Relaxed surfaces of BaNi3Si2 (P63/mmc)

Miller indices refer to the conventional cell with roughly a = 4.0 Å, c = 14.9 Å. A slab's termination, or an adsorbate's site, needn't be the most stable one. Unless it was free, the lattice is the bulk crystal's, which may come from another functional.

A (0001) slab (4 Ba, 12 Ni and 8 Si atoms), relaxed in RPBE:
24
Lattice="4.026 0 0 0 6.9733 0 0 0 30.8466" pbc="T T F"
Ba 0 6.956 8.199
Ni 2.013 1.156 10.432
Si 2.013 5.77 10.441
Si 0 2.355 10.459
Ni 0 4.652 10.615
Ni 2.013 3.454 11.621
Ni 0 0.033 11.653
Si 2.013 1.166 12.817
Ni 0 2.339 12.807
Ni 2.013 5.808 12.763
Si 0 4.657 12.94
Ba 0 0.007 15.423
Ba 2.013 3.493 15.423
Si 2.013 1.171 17.907
Si 0 4.652 18.029
Ni 2.013 5.825 18.04
Ni 0 2.322 18.084
Ni 2.013 3.52 19.193
Ni 0 6.941 19.226
Ni 2.013 1.165 20.231
Si 0 2.284 20.405
Ni 0 4.643 20.415
Si 2.013 5.841 20.387
Ba 2.013 3.469 22.648

A (0001) slab with CO added as an adsorbate (8 Ba, 1 C, 24 Ni, 1 O and 16 Si atoms), relaxed in RPBE with the first 38 atoms held:
50
Lattice="4.026 6.9733 0 -4.026 6.9733 0 0 0 30.8466" pbc="T T F"
Ba 0 6.956 6.949
Ba 0 13.929 6.949
Si 0 2.355 9.209
Si -2.013 5.77 9.191
Si 2.013 5.77 9.191
Ni -2.013 8.13 9.182
Ni 2.013 8.13 9.182
Si 0 9.328 9.209
Ni 0 4.652 9.365
Ni 0 11.625 9.365
Ni 0 0.033 10.403
Ni 0 7.006 10.403
Ni -2.013 10.427 10.371
Ni 2.013 10.427 10.371
Ni -2.013 5.808 11.513
Ni 2.013 5.808 11.513
Ni 0 2.339 11.557
Si -2.013 8.139 11.567
Si 2.013 8.139 11.567
Ni 0 9.312 11.557
Si 0 4.657 11.69
Si 0 11.631 11.69
Ba 0 0.007 14.173
Ba -2.013 3.493 14.173
Ba 2.013 3.493 14.173
Ba 0 6.98 14.173
Si -2.013 8.144 16.657
Si 2.013 8.144 16.657
Ni 0 2.322 16.834
Si 0 4.652 16.779
Ni -2.013 5.825 16.79
Ni 2.013 5.825 16.79
Ni 0 9.295 16.834
Si 0 11.626 16.779
Ni -2.013 3.52 17.943
Ni 2.013 3.52 17.943
Ni 0 6.941 17.976
Ni 0 13.914 17.976
Ni 2.013 8.173 19.006
Si -0.026 2.348 19.128
Si -2.013 5.768 19.083
Si 2.013 5.89 19.113
Si 0.027 9.322 19.128
Ni 0.022 4.664 19.185
Ni -0.023 11.637 19.185
Ni -2.013 8.123 19.281
C -2.01 7.618 20.957
Ba -2.013 3.518 21.426
Ba 2.013 3.682 21.443
O -2.007 7.39 22.129

A (0001) slab with CO added as an adsorbate (8 Ba, 1 C, 24 Ni, 1 O and 16 Si atoms), relaxed in RPBE with the first 38 atoms held:
50
Lattice="4.026 6.9733 0 -4.026 6.9733 0 0 0 30.8466" pbc="T T F"
Ba 0 6.956 6.949
Ba 0 13.929 6.949
Si 0 2.355 9.209
Si -2.013 5.77 9.191
Si 2.013 5.77 9.191
Ni -2.013 8.13 9.182
Ni 2.013 8.13 9.182
Si 0 9.328 9.209
Ni 0 4.652 9.365
Ni 0 11.625 9.365
Ni 0 0.033 10.403
Ni 0 7.006 10.403
Ni -2.013 10.427 10.371
Ni 2.013 10.427 10.371
Ni -2.013 5.808 11.513
Ni 2.013 5.808 11.513
Ni 0 2.339 11.557
Si -2.013 8.139 11.567
Si 2.013 8.139 11.567
Ni 0 9.312 11.557
Si 0 4.657 11.69
Si 0 11.631 11.69
Ba 0 0.007 14.173
Ba -2.013 3.493 14.173
Ba 2.013 3.493 14.173
Ba 0 6.98 14.173
Si -2.013 8.144 16.657
Si 2.013 8.144 16.657
Ni 0 2.322 16.834
Si 0 4.652 16.779
Ni -2.013 5.825 16.79
Ni 2.013 5.825 16.79
Ni 0 9.295 16.834
Si 0 11.626 16.779
Ni -2.013 3.52 17.943
Ni 2.013 3.52 17.943
Ni 0 6.941 17.976
Ni 0 13.914 17.976
Ni -2.043 8.142 18.973
Ni 2 8.122 18.982
Si -0.057 2.294 19.15
Si -1.962 5.862 19.102
Ni 0.001 4.621 19.174
Si -0.004 9.21 19.159
Ni 0.057 11.577 19.194
Si 1.953 5.835 19.298
C -0.8 12.304 20.669
Ba -2.098 9.904 21.522
Ba 1.838 10.693 21.454
O -0.62 12.249 21.927

A (0001) slab (8 Ba, 24 Ni and 16 Si atoms), relaxed in RPBE with the first 38 atoms held:
48
Lattice="4.026 6.9733 0 -4.026 6.9733 0 0 0 30.8466" pbc="T T F"
Ba 0 6.956 6.949
Ba 0 13.929 6.949
Si 0 2.355 9.209
Si -2.013 5.77 9.191
Si 2.013 5.77 9.191
Ni -2.013 8.13 9.182
Ni 2.013 8.13 9.182
Si 0 9.328 9.209
Ni 0 4.652 9.365
Ni 0 11.625 9.365
Ni 0 0.033 10.403
Ni 0 7.006 10.403
Ni -2.013 10.427 10.371
Ni 2.013 10.427 10.371
Ni -2.013 5.808 11.513
Ni 2.013 5.808 11.513
Ni 0 2.339 11.557
Si -2.013 8.139 11.567
Si 2.013 8.139 11.567
Ni 0 9.312 11.557
Si 0 4.657 11.69
Si 0 11.631 11.69
Ba 0 0.007 14.173
Ba -2.013 3.493 14.173
Ba 2.013 3.493 14.173
Ba 0 6.98 14.173
Si -2.013 8.144 16.657
Si 2.013 8.144 16.657
Ni 0 2.322 16.834
Si 0 4.652 16.779
Ni -2.013 5.825 16.79
Ni 2.013 5.825 16.79
Ni 0 9.295 16.834
Si 0 11.626 16.779
Ni -2.013 3.52 17.943
Ni 2.013 3.52 17.943
Ni 0 6.941 17.976
Ni 0 13.914 17.976
Ni -2.013 8.142 18.975
Ni 2.013 8.141 18.975
Si -2.013 5.844 19.149
Si 0 2.288 19.165
Ni 0 4.644 19.162
Si 2.013 5.843 19.151
Si 0.001 9.262 19.166
Ni 0 11.618 19.162
Ba -2.012 10.439 21.416
Ba 2.013 10.446 21.416
